Relaxed surfaces of MgIn2O4 (P4122)

Miller indices refer to the conventional cell with roughly a = 6.3 Å, c = 8.8 Å. A slab's termination, or an adsorbate's site, needn't be the most stable one. Unless it was free, the lattice is the bulk crystal's, which may come from another functional.

A (210) slab (48 In, 24 Mg and 96 O atoms), relaxed in r2SCAN+rVV10 with the first 62 atoms held:
168
Lattice="8.8616 0 0 0 13.9885 0 0 0 31.1195" pbc="T T F"
O 4.565 6.349 12.684
Mg 6.646 6.258 12.688
O 8.727 6.2 12.759
O 0.134 13.235 12.84
Mg 2.215 13.326 12.836
O 4.296 13.384 12.765
O 6.6 8.289 13.337
O 2.35 1.321 13.407
In 3.323 4.9 13.449
Mg 4.431 1.325 13.498
In 4.431 8.32 13.498
In 5.538 11.903 13.466
O 6.512 1.396 13.556
O 2.262 8.43 13.619
In 6.646 3.461 14.088
O 8.815 3.622 14.057
O 0.046 10.649 14.124
O 4.477 3.339 14.198
In 2.215 10.528 14.234
O 4.384 10.367 14.265
O 6.693 5.558 14.702
In 0 5.668 14.824
O 2.081 12.593 14.766
Mg 0 12.663 14.823
In 1.108 2.086 14.856
In 7.754 9.088 14.873
O 6.78 12.667 14.914
O 2.169 5.699 14.985
Mg 6.646 0.663 15.486
O 4.565 0.754 15.482
O 8.727 0.605 15.556
O 0.134 7.64 15.637
Mg 2.215 7.73 15.633
O 4.296 7.788 15.563
O 6.6 2.694 16.135
O 2.35 9.714 16.205
In 3.323 13.293 16.246
In 4.431 2.725 16.295
In 5.538 6.308 16.263
Mg 4.431 9.718 16.296
O 2.262 2.835 16.417
O 6.512 9.789 16.354
O 0.046 5.054 16.921
In 6.646 11.854 16.886
O 8.815 12.015 16.855
In 2.215 4.932 17.031
O 4.477 11.732 16.996
O 4.384 4.771 17.063
O 6.693 13.951 17.5
In 0 0.073 17.622
O 2.081 6.998 17.563
Mg 0 7.068 17.621
In 7.754 3.493 17.671
O 6.78 7.072 17.712
In 1.108 10.479 17.654
O 2.169 0.104 17.783
O 4.565 9.147 18.28
Mg 6.646 9.056 18.284
O 0.134 2.044 18.435
Mg 2.215 2.135 18.431
O 4.296 2.193 18.361
O 8.727 8.998 18.354
O 4.129 10.84 7.03
O 0.3 10.766 7.252
Mg 2.206 10.921 7.419
O 6.518 5.593 7.64
O 2.207 12.894 7.728
Mg 4.463 12.59 7.896
O 2.547 5.67 7.956
In 4.578 5.663 7.973
In 8.793 12.622 7.98
O 6.599 12.791 7.964
In 5.099 9.53 8.161
O 8.802 0.816 8.34
O 4.402 0.51 8.597
In 6.549 0.757 8.613
O 4.32 7.713 8.628
O 0.08 7.847 8.577
In 2.219 0.703 8.698
In 2.111 7.613 8.674
Mg 8.803 9.804 9.011
O 6.69 2.739 9.111
In 7.705 6.322 9.137
O 2.221 9.737 9.054
O 2.018 2.717 9.297
In 8.765 2.836 9.282
O 6.723 9.871 9.285
O 4.551 11.875 9.834
O 0.124 4.827 9.911
Mg 2.247 4.878 9.903
O 8.64 11.736 9.899
Mg 6.624 11.859 9.948
O 4.323 4.982 9.98
O 2.354 6.875 10.642
O 6.574 13.891 10.598
In 5.539 3.514 10.689
Mg 4.415 6.931 10.731
O 6.507 6.989 10.734
In 3.251 10.489 10.689
In 4.439 13.894 10.739
O 2.319 0.134 10.763
O 8.837 9.236 11.24
In 6.68 9.037 11.282
O 0.022 2.279 11.355
O 4.478 8.953 11.394
O 4.397 1.99 11.481
In 2.217 2.165 11.475
O 2.093 4.219 11.918
O 6.677 11.139 11.909
In 0.004 11.296 11.949
Mg 0.006 4.304 11.994
In 1.095 7.686 12.05
In 7.775 0.695 12.097
O 6.795 4.279 12.118
O 2.16 11.317 12.198
O 6.591 11.064 18.921
O 2.364 4.115 19.002
In 3.345 7.698 19.023
In 5.526 0.707 19.07
Mg 4.437 4.089 19.125
O 6.524 4.174 19.202
In 4.435 11.086 19.17
O 2.247 11.243 19.21
In 6.647 6.228 19.645
O 8.828 6.403 19.638
O 0.048 13.429 19.726
O 4.453 6.115 19.764
In 2.25 13.344 19.838
O 4.406 13.146 19.879
O 2.077 1.404 20.386
Mg 8.846 1.462 20.389
In 1.108 4.88 20.431
O 6.75 8.259 20.356
In 0.008 8.488 20.381
In 7.682 11.892 20.431
O 6.785 1.518 20.478
O 2.143 8.491 20.522
O 8.754 3.411 21.14
Mg 6.677 3.515 21.217
O 4.554 3.567 21.208
Mg 2.193 10.522 21.172
O 4.21 10.645 21.221
O 0.12 10.506 21.285
In 4.335 5.557 21.838
O 6.449 5.676 21.822
O 2.292 12.51 21.835
In 3.274 2.071 21.982
O 2.259 5.654 22.009
Mg 4.372 12.577 22.109
O 6.652 12.644 22.065
In 6.542 0.78 22.446
In 6.65 7.69 22.422
O 4.51 0.546 22.543
O 8.751 0.68 22.491
In 2.118 7.636 22.506
O 8.833 7.883 22.522
O 4.371 7.577 22.779
In 0.668 12.852 22.959
In 0.147 2.73 23.147
In 4.363 9.759 23.139
O 6.978 2.723 23.164
O 2.168 9.591 23.156
Mg 0.032 9.791 23.223
O 6.638 9.487 23.391
O 2.087 2.801 23.479
Mg 6.636 11.461 23.7
O 4.731 11.615 23.867
O 8.559 11.542 24.089
